Relaxed surfaces of ZnGeAl2N4 (Pmn21)

Miller indices refer to the conventional cell with roughly a = 6.3 Å, b = 5.4 Å, c = 5.1 Å. A slab's termination, or an adsorbate's site, needn't be the most stable one. Unless it was free, the lattice is the bulk crystal's, which may come from another functional.

A (010) slab (8 Al, 4 Ge, 16 N and 4 Zn atoms), relaxed in r2SCAN:
32
Lattice="5.0971 0 0 0 6.3177 0 0 0 23.0272" pbc="T T F"
N 3.057 0 6.98
Zn 4.929 0 7.182
N 3.246 3.159 7.192
Ge 4.983 3.159 7.358
Al 2.583 1.517 7.819
Al 2.583 4.801 7.819
N 0.691 1.659 7.945
N 0.691 4.658 7.945
N 3.214 1.49 9.675
N 3.214 4.828 9.675
Al 5.094 1.572 9.764
Al 5.094 4.746 9.764
N 0.692 0 10.481
Ge 2.562 0 10.556
Zn 2.56 3.159 10.584
N 0.502 3.159 10.658
Zn 0.011 0 12.444
N 3.051 0 12.369
Ge 0.014 3.159 12.471
N 3.24 3.159 12.546
Al 2.545 1.587 13.263
Al 2.545 4.731 13.263
N 0.665 1.669 13.352
N 0.665 4.649 13.352
N 3.239 1.499 15.082
N 3.239 4.818 15.082
Al 0.034 1.642 15.208
Al 0.034 4.676 15.208
Ge 2.434 0 15.67
N 0.697 0 15.835
Zn 2.38 3.159 15.846
N 0.508 3.159 16.047

A (110) slab (12 Al, 6 Ge, 24 N and 6 Zn atoms), relaxed in r2SCAN:
48
Lattice="5.0971 0 0 0 8.3131 0 0 0 25.5772" pbc="T T F"
N 0.541 1.824 7.022
Zn 2.44 1.678 7.133
N 3.233 8.248 7.35
Al 4.984 0.228 7.518
N 0.681 4.722 8.105
Ge 0.034 3.021 8.289
Al 2.453 4.679 8.299
N 3.252 3.051 8.421
N 0.687 7.621 8.906
Ge 2.551 7.701 8.938
Al 0.007 5.931 9.33
N 3.222 5.997 9.279
N 0.666 2.474 10.006
Al 2.552 2.328 10.066
N 3.042 0.529 10.364
Zn 0.008 0.594 10.409
Zn 2.546 5.334 11.122
N 0.493 5.363 11.103
N 3.213 3.436 11.447
Al 0.009 3.545 11.396
Al 2.551 8.276 12.1
N 0.661 8.229 12.206
Ge 5.093 6.518 12.472
N 3.228 6.58 12.561
N 0.679 2.844 13.017
Ge 2.545 2.906 13.105
N 3.21 1.195 13.371
Al 0.002 1.148 13.477
N 0.664 5.988 14.13
Al 2.557 5.879 14.181
N 3.042 4.062 14.474
Zn 5.094 4.09 14.455
Zn 2.556 0.517 15.168
N 0.494 0.582 15.213
Al 0.004 7.097 15.511
N 3.214 6.95 15.571
Al 2.556 3.493 16.247
N 0.674 3.427 16.298
Ge 0.002 1.723 16.639
N 3.236 1.803 16.671
N 0.704 6.373 17.156
Al 5.001 4.745 17.278
Ge 2.582 6.403 17.289
N 3.229 4.702 17.472
Al 2.435 0.883 18.059
N 0.685 1.176 18.228
Zn 4.988 7.746 18.445
N 3.089 7.601 18.555

A (100) slab (8 Al, 4 Ge, 16 N and 4 Zn atoms), relaxed in r2SCAN with the first 16 atoms held:
32
Lattice="5.0971 0 0 0 5.4031 0 0 0 25.099" pbc="T T F"
N 3.205 3.563 10.129
Al 2.545 1.799 10.229
Al 5.094 3.604 10.234
N 0.657 1.84 10.335
Ge 5.087 0.933 11.811
N 3.222 1.034 11.811
N 0.489 4.544 11.811
Zn 2.546 4.501 11.811
N 0.657 1.84 13.288
Al 2.545 1.799 13.393
Al 5.094 3.604 13.388
N 3.205 3.563 13.494
N 3.038 0.86 14.97
Zn 5.094 0.902 14.97
N 0.673 4.369 14.97
Ge 2.538 4.47 14.97
N 0.677 1.802 6.903
N 3.233 3.548 7.172
Al 2.405 1.923 7.251
Al 5.021 3.361 7.276
Zn 0.011 0.879 8.552
N 3.051 0.852 8.64
N 0.68 4.369 8.643
Ge 2.55 4.468 8.619
N 3.219 3.564 16.452
Al 2.565 1.816 16.581
Al 0.001 3.598 16.589
N 0.686 1.861 16.688
Ge 4.966 0.744 17.886
Zn 2.454 4.634 17.998
N 3.245 1 18.089
N 0.547 4.53 18.099

A (230) slab (28 Al, 14 Ge, 56 N and 14 Zn atoms), relaxed in r2SCAN:
112
Lattice="5.0971 0 0 0 21.8174 0 0 0 24.8988" pbc="T T F"
N 0.669 2.278 7.04
N 3.223 5.894 6.987
N 0.538 7.811 7.038
N 3.246 0.558 7.078
Zn 2.437 7.656 7.122
Al 2.451 2.167 7.248
Al 4.971 6.16 7.213
Ge 4.993 0.683 7.259
N 3.205 3.308 8.436
N 0.679 4.978 8.39
Ge 2.544 5.056 8.442
Al 5.084 3.266 8.519
Ge 0.032 8.748 8.512
N 3.243 14.046 8.544
N 3.074 19.524 8.504
Al 2.582 21.234 8.484
N 0.686 21.463 8.489
N 3.249 8.746 8.644
N 0.563 15.963 8.601
N 0.684 10.441 8.654
Zn 2.474 15.833 8.681
Zn 4.952 19.577 8.702
Al 2.458 10.381 8.829
Al 4.995 14.307 8.77
N 3.23 11.478 10.042
N 0.699 13.14 9.963
Ge 2.562 13.235 10.012
Al 2.578 18.645 10.016
N 3.202 0.373 10.08
Al 5.089 0.469 10.124
N 0.482 2.322 10.109
Zn 2.544 2.271 10.144
N 3.034 5.894 10.062
Zn 5.096 5.963 10.132
Al 2.548 7.728 10.12
N 0.66 7.871 10.093
Al 0.014 11.415 10.083
Ge 0.027 16.855 10.094
N 3.26 16.902 10.21
N 0.694 18.59 10.188
N 0.688 21.291 11.529
N 3.055 14.073 11.623
N 3.221 19.601 11.586
Ge 2.562 21.316 11.614
Ge 5.086 3.2 11.691
Al 2.544 5.003 11.659
N 3.209 8.545 11.692
Al 0.007 8.676 11.661
N 0.495 10.504 11.719
Zn 2.548 10.495 11.714
Zn 0.016 14.128 11.694
Al 2.573 15.921 11.669
N 0.686 16.038 11.658
Al 0.011 19.516 11.681
N 3.221 3.251 11.781
N 0.653 4.935 11.752
N 3.201 5.974 13.147
N 0.672 7.658 13.118
Zn 0 0.413 13.185
N 3.044 0.405 13.18
Al 2.556 2.233 13.238
N 0.661 2.364 13.207
Al 5.092 5.906 13.24
Ge 2.538 7.708 13.208
Al 2.56 13.21 13.218
N 3.235 16.688 13.241
Al 0.024 16.805 13.23
Zn 2.565 18.599 13.204
Ge 0.014 11.41 13.284
N 0.673 13.125 13.313
N 0.506 18.653 13.276
N 3.236 11.435 13.37
N 3.242 14.136 14.711
N 0.712 15.824 14.688
N 3.209 3.038 14.806
Al 0 3.181 14.778
Zn 2.548 4.946 14.767
N 0.485 5.015 14.837
N 3.03 8.587 14.79
Zn 5.093 8.637 14.755
Al 2.54 10.44 14.775
N 0.653 10.536 14.819
Ge 2.576 15.872 14.805
Al 2.563 21.311 14.815
Al 0.03 14.081 14.883
Ge 0.013 19.491 14.886
N 3.247 19.586 14.936
N 0.681 21.248 14.857
Al 5.007 0.528 16.069
Al 2.446 18.419 16.129
N 3.233 0.468 16.245
Zn 2.404 13.15 16.197
Zn 5.023 16.893 16.218
N 0.701 2.163 16.255
N 3.112 16.763 16.298
Ge 2.581 2.16 16.387
Al 2.536 7.642 16.379
N 3.235 11.263 16.41
Al 0.034 11.493 16.415
N 0.525 13.202 16.395
N 0.695 18.681 16.355
N 3.228 5.93 16.509
Ge 5.092 5.853 16.457
N 0.657 7.601 16.463
Ge 2.444 10.226 17.64
Al 2.423 4.749 17.686
Al 5 8.742 17.651
Zn 4.985 3.252 17.777
N 0.698 10.35 17.821
N 3.086 3.098 17.861
N 0.675 5.015 17.912
N 3.217 8.631 17.859

A (120) slab (20 Al, 10 Ge, 40 N and 10 Zn atoms), relaxed in r2SCAN:
80
Lattice="5.0971 0 0 0 13.7423 0 0 0 25.8861" pbc="T T F"
N 3.249 1.171 7.054
Ge 4.996 1.278 7.246
N 0.673 2.883 7.2
Al 2.457 2.758 7.396
N 3.228 6.502 7.559
Al 4.979 6.734 7.812
Zn 2.466 8.264 7.918
N 0.555 8.389 7.856
N 3.071 11.913 8.159
N 0.686 0.101 8.35
Al 2.584 13.622 8.319
Zn 4.952 11.964 8.362
N 3.21 3.761 8.701
Al 5.088 3.711 8.78
N 0.685 5.422 8.848
Ge 2.551 5.507 8.911
Ge 0.018 9.101 9.442
N 3.252 9.123 9.574
Al 2.575 10.886 9.57
N 0.689 10.801 9.735
N 3.204 0.646 10.008
Al 5.092 0.747 10.073
N 0.485 2.584 10.247
Zn 2.547 2.539 10.276
N 3.037 6.144 10.62
Zn 0 6.196 10.696
Al 2.558 7.977 10.893
N 0.67 8.092 10.904
N 3.22 11.647 11.233
Al 0.009 11.568 11.314
N 0.688 13.334 11.353
Ge 2.56 13.361 11.435
Ge 5.091 3.279 11.922
N 3.225 3.318 12.008
Al 2.548 5.074 12.098
N 0.657 4.991 12.186
Al 0.007 8.687 12.547
N 3.216 8.564 12.566
Zn 2.556 10.488 12.736
N 0.503 10.497 12.805
N 3.051 0.341 13.081
Zn 0.008 0.35 13.151
Al 2.556 2.151 13.339
N 0.668 2.273 13.32
N 3.206 5.847 13.7
Al 5.096 5.764 13.788
N 0.677 7.519 13.878
Ge 2.542 7.559 13.964
Ge 0.011 11.219 14.451
N 3.237 11.246 14.533
Al 2.558 13.012 14.572
N 0.671 12.933 14.653
N 3.219 2.746 14.982
Al 0.009 2.861 14.993
Zn 2.548 4.642 15.19
N 0.488 4.694 15.266
N 3.033 8.254 15.639
Zn 5.096 8.298 15.61
Al 2.543 10.091 15.813
N 0.656 10.191 15.878
N 3.238 0.037 16.151
N 0.703 1.715 16.312
Al 0.026 13.694 16.316
Ge 2.567 1.737 16.444
Ge 0.002 5.33 16.976
N 3.234 5.415 17.038
Al 2.539 7.127 17.106
N 0.661 7.077 17.185
N 3.235 10.736 17.536
Zn 2.403 12.616 17.524
Al 0.035 10.958 17.568
N 0.523 12.667 17.727
N 3.103 2.448 18.03
Zn 5.014 2.574 17.968
Al 2.43 4.103 18.074
N 0.679 4.336 18.327
Al 5.006 8.079 18.49
Ge 2.447 9.56 18.64
N 3.222 7.955 18.686
N 0.7 9.667 18.832

A (210) slab (16 Al, 8 Ge, 32 N and 8 Zn atoms), relaxed in r2SCAN:
64
Lattice="5.0971 0 0 0 12.5175 0 0 0 23.1685" pbc="T T F"
N 0.686 2.458 6.934
N 0.666 11.627 7.044
N 0.535 5.513 7.118
N 0.671 8.578 7.167
Al 2.395 2.345 7.279
Zn 2.429 5.46 7.259
Al 2.435 8.594 7.341
Ge 2.367 11.714 7.323
Zn 0.005 0.847 7.725
Al 0.038 3.897 7.833
N 3.237 10.184 7.758
N 3.09 0.738 7.939
Ge 0.038 7.026 7.922
Al 0.015 10.136 7.878
N 3.244 3.814 8.003
N 3.255 7.131 8.034
N 0.69 3.778 9.695
N 0.672 7.113 9.72
Al 2.55 0.772 9.821
Ge 2.544 3.865 9.768
Al 2.549 6.995 9.818
N 0.485 10.174 9.768
N 0.677 0.74 9.869
Zn 2.524 10.139 9.851
Al 0.025 2.321 10.648
N 3.231 2.338 10.563
Zn 0.026 5.431 10.648
N 3.065 5.4 10.669
Al 0.009 8.569 10.663
Ge 0.008 11.739 10.654
N 3.232 11.802 10.733
N 3.213 8.494 10.755
N 0.684 8.45 12.436
N 0.665 11.758 12.414
N 0.517 2.334 12.5
Zn 2.575 2.303 12.52
Al 2.574 5.414 12.521
Ge 2.556 8.513 12.514
Al 2.557 11.683 12.505
N 0.683 5.397 12.605
Al 0.002 6.963 13.347
N 3.226 6.994 13.299
Zn 5.073 10.113 13.318
N 3.22 0.621 13.449
Al 0.001 0.74 13.351
Ge 5.092 3.87 13.4
N 3.033 10.078 13.4
N 3.238 3.956 13.474
N 0.706 0.603 15.134
Ge 2.586 0.709 15.247
N 0.696 3.92 15.166
N 0.541 6.997 15.23
Al 2.587 3.837 15.336
Al 2.564 10.116 15.29
Zn 2.553 6.887 15.443
N 0.689 10.068 15.411
Ge 4.916 8.538 15.845
Al 4.983 11.658 15.827
Zn 4.978 2.274 15.909
Al 4.943 5.389 15.889
N 3.22 11.674 16.001
N 3.084 2.221 16.05
N 3.214 8.625 16.125
N 3.234 5.276 16.235
